Relaxed structures from a DFT study of the hcp Ru(10-10) / 6.9 O atoms per nm² / hcp Ru(10-10) junction

They can include metastable forms and reference structures, such as a clean host or a free molecule. Learned potentials proposed many of the starting structures, and made any amorphous part.

One of the parted halves (ORu50), relaxed in r2SCAN with the first 20 atoms held:
51
Lattice="6.8862 0 0 3.1517 8.369 0 0 0 36" pbc="T T F"
Ru 5.767 0.862 25.382
Ru 3.642 2.536 25.382
Ru 8.404 4.21 25.382
Ru 6.28 5.883 25.382
Ru 4.156 7.557 25.382
Ru 3.385 0.025 26.162
Ru 1.261 1.699 26.162
Ru 6.023 3.373 26.162
Ru 3.899 5.047 26.162
Ru 8.661 6.72 26.162
Ru 6.829 0.025 27.724
Ru 4.704 1.699 27.724
Ru 2.58 3.373 27.724
Ru 7.342 5.047 27.724
Ru 5.218 6.72 27.724
Ru 2.323 0.862 28.504
Ru 7.085 2.536 28.504
Ru 4.961 4.21 28.504
Ru 2.837 5.883 28.504
Ru 7.599 7.557 28.504
O 5.624 5.067 17.399
Ru 7.35 5.052 18.412
Ru 5.251 6.752 18.411
Ru 6.834 -0.001 18.464
Ru 4.701 1.661 18.457
Ru 2.55 3.409 18.456
Ru 2.306 0.878 19.146
Ru 4.958 4.21 19.121
Ru 2.805 5.879 19.148
Ru 7.09 2.494 19.152
Ru 7.613 7.569 19.166
Ru 5.761 0.862 20.699
Ru 3.648 2.55 20.67
Ru 8.398 4.207 20.69
Ru 6.284 5.894 20.71
Ru 4.165 7.547 20.683
Ru 6.024 3.38 21.444
Ru 3.901 5.043 21.443
Ru 3.385 0.028 21.462
Ru 1.255 1.696 21.458
Ru 8.666 6.72 21.465
Ru 6.829 0.022 23.049
Ru 4.704 1.704 23.04
Ru 2.581 3.371 23.042
Ru 7.337 5.045 23.04
Ru 5.217 6.719 23.036
Ru 2.325 0.861 23.819
Ru 7.088 2.535 23.821
Ru 4.959 4.208 23.819
Ru 2.834 5.886 23.822
Ru 7.599 7.561 23.818

One of the parted halves (O2Ru48), relaxed in r2SCAN with the first 20 atoms held:
50
Lattice="6.8862 0 0 3.1517 8.369 0 0 0 36" pbc="T T F"
Ru 5.824 0.837 6.5
Ru 3.7 2.511 6.5
Ru 1.576 4.185 6.5
Ru 6.338 5.858 6.5
Ru 4.214 7.532 6.5
Ru 3.443 0 7.281
Ru 1.319 1.674 7.281
Ru 6.081 3.348 7.281
Ru 3.957 5.021 7.281
Ru 8.719 6.695 7.281
Ru 0 0 8.842
Ru 4.762 1.674 8.842
Ru 2.638 3.348 8.842
Ru 7.4 5.021 8.842
Ru 5.276 6.695 8.842
Ru 2.381 0.837 9.623
Ru 7.143 2.511 9.623
Ru 5.019 4.185 9.623
Ru 2.895 5.858 9.623
Ru 7.657 7.532 9.623
Ru 5.82 0.837 11.181
Ru 3.699 2.494 11.204
Ru 1.579 4.193 11.178
Ru 6.336 5.861 11.177
Ru 4.2 7.541 11.203
Ru 6.083 3.344 11.946
Ru 1.299 1.693 11.973
Ru 3.961 5.01 11.964
Ru 8.703 6.702 11.963
Ru 6.603 8.358 11.968
Ru 6.874 0 13.533
Ru 7.398 5.017 13.543
Ru 5.294 6.685 13.548
Ru 4.767 1.679 13.552
Ru 2.629 3.358 13.567
Ru 2.386 0.817 14.268
Ru 7.103 2.515 14.314
Ru 5.032 4.169 14.25
Ru 2.905 5.876 14.3
Ru 7.662 7.546 14.35
Ru 8.428 4.2 15.79
Ru 6.357 5.833 15.783
Ru 4.205 7.574 15.825
Ru 3.721 2.455 15.864
Ru 1.379 1.732 16.458
Ru 4.015 5.05 16.528
Ru 3.291 0.07 16.62
Ru 8.797 6.57 16.621
O 4.319 3.434 17.401
O 7.628 7.544 17.749

One of the parted halves (O2Ru50), relaxed in r2SCAN with the first 20 atoms held:
52
Lattice="6.8862 0 0 3.1517 8.369 0 0 0 36" pbc="T T F"
Ru 5.767 0.862 25.382
Ru 3.642 2.536 25.382
Ru 8.404 4.21 25.382
Ru 6.28 5.883 25.382
Ru 4.156 7.557 25.382
Ru 3.385 0.025 26.162
Ru 1.261 1.699 26.162
Ru 6.023 3.373 26.162
Ru 3.899 5.047 26.162
Ru 8.661 6.72 26.162
Ru 6.829 0.025 27.724
Ru 4.704 1.699 27.724
Ru 2.58 3.373 27.724
Ru 7.342 5.047 27.724
Ru 5.218 6.72 27.724
Ru 2.323 0.862 28.504
Ru 7.085 2.536 28.504
Ru 4.961 4.21 28.504
Ru 2.837 5.883 28.504
Ru 7.599 7.557 28.504
O 6.427 1.711 17.403
O 5.626 5.037 17.402
Ru 6.776 0.002 18.421
Ru 4.705 1.651 18.425
Ru 2.581 3.374 18.444
Ru 7.345 5.098 18.426
Ru 5.273 6.746 18.421
Ru 7.105 2.506 19.137
Ru 4.945 4.242 19.136
Ru 2.346 0.871 19.152
Ru 2.817 5.878 19.153
Ru 7.601 7.558 19.185
Ru 5.767 0.853 20.723
Ru 3.653 2.554 20.668
Ru 8.396 4.194 20.67
Ru 6.282 5.895 20.723
Ru 4.157 7.558 20.68
Ru 1.262 1.695 21.446
Ru 6.024 3.374 21.433
Ru 3.901 5.052 21.445
Ru 3.384 0.029 21.471
Ru 8.666 6.719 21.472
Ru 6.832 0.025 23.041
Ru 4.709 1.707 23.039
Ru 2.581 3.373 23.04
Ru 7.339 5.04 23.038
Ru 5.216 6.722 23.04
Ru 2.33 0.859 23.823
Ru 7.09 2.536 23.82
Ru 4.958 4.211 23.82
Ru 2.832 5.888 23.824
Ru 7.6 7.558 23.819

One of the parted halves (O2Ru49, net moment 1.1 μB), relaxed in r2SCAN with the first 20 atoms held:
51
Lattice="6.8862 0 0 3.1517 8.369 0 0 0 36" pbc="T T F"
Ru 5.824 0.837 6.5
Ru 3.7 2.511 6.5
Ru 1.576 4.185 6.5
Ru 6.338 5.858 6.5
Ru 4.214 7.532 6.5
Ru 3.443 0 7.281
Ru 1.319 1.674 7.281
Ru 6.081 3.348 7.281
Ru 3.957 5.021 7.281
Ru 8.719 6.695 7.281
Ru 0 0 8.842
Ru 4.762 1.674 8.842
Ru 2.638 3.348 8.842
Ru 7.4 5.021 8.842
Ru 5.276 6.695 8.842
Ru 2.381 0.837 9.623
Ru 7.143 2.511 9.623
Ru 5.019 4.185 9.623
Ru 2.895 5.858 9.623
Ru 7.657 7.532 9.623
Ru 5.827 0.834 11.177
Ru 3.697 2.508 11.18
Ru 8.462 4.189 11.189
Ru 6.337 5.86 11.187
Ru 4.215 7.529 11.185
Ru 1.309 1.682 11.986
Ru 6.083 3.349 11.96
Ru 3.964 5.009 11.988
Ru 8.715 6.698 11.967
Ru 6.603 8.365 11.957
Ru 4.773 1.683 13.55
Ru 7.392 5.014 13.543
Ru 5.269 6.711 13.523
Ru 2.652 3.332 13.551
Ru 10.024 8.368 13.563
Ru 2.397 0.816 14.299
Ru 7.145 2.536 14.323
Ru 5.037 4.169 14.32
Ru 2.885 5.834 14.317
Ru 7.645 7.553 14.322
Ru 5.835 0.864 15.826
Ru 3.72 2.517 15.833
Ru 8.384 4.238 15.842
Ru 4.218 7.505 15.818
Ru 6.356 5.85 15.91
Ru 1.337 1.578 16.523
Ru 3.981 5.042 16.536
Ru 8.705 6.715 16.532
Ru 3.408 0.062 16.588
O 7.617 5.259 17.386
O 3.051 1.769 17.585

One of the parted halves (O2Ru49, net moment 1.1 μB), relaxed in r2SCAN with the first 20 atoms held:
51
Lattice="6.8862 0 0 3.1517 8.369 0 0 0 36" pbc="T T F"
Ru 5.767 0.862 25.382
Ru 3.642 2.536 25.382
Ru 8.404 4.21 25.382
Ru 6.28 5.883 25.382
Ru 4.156 7.557 25.382
Ru 3.385 0.025 26.162
Ru 1.261 1.699 26.162
Ru 6.023 3.373 26.162
Ru 3.899 5.047 26.162
Ru 8.661 6.72 26.162
Ru 6.829 0.025 27.724
Ru 4.704 1.699 27.724
Ru 2.58 3.373 27.724
Ru 7.342 5.047 27.724
Ru 5.218 6.72 27.724
Ru 2.323 0.862 28.504
Ru 7.085 2.536 28.504
Ru 4.961 4.21 28.504
Ru 2.837 5.883 28.504
Ru 7.599 7.557 28.504
O 4.31 3.469 17.419
O 8.877 6.959 17.618
Ru 4.668 1.762 18.416
Ru 6.814 0.046 18.472
Ru 2.596 3.277 18.481
Ru 5.241 6.742 18.468
Ru 7.617 7.549 19.094
Ru 2.327 0.835 19.187
Ru 7.095 2.564 19.178
Ru 4.98 4.216 19.172
Ru 2.759 5.938 19.163
Ru 5.754 0.884 20.683
Ru 3.657 2.516 20.705
Ru 8.405 4.236 20.681
Ru 6.298 5.868 20.684
Ru 4.145 7.534 20.687
Ru 1.247 1.698 21.442
Ru 3.378 0.042 21.481
Ru 6.034 3.383 21.455
Ru 3.913 5.032 21.453
Ru 8.653 6.714 21.461
Ru 6.824 0.029 23.037
Ru 4.712 1.696 23.048
Ru 2.57 3.381 23.018
Ru 7.344 5.048 23.045
Ru 5.225 6.709 23.016
Ru 2.324 0.859 23.819
Ru 7.088 2.534 23.827
Ru 4.958 4.207 23.825
Ru 2.837 5.889 23.815
Ru 7.598 7.559 23.818
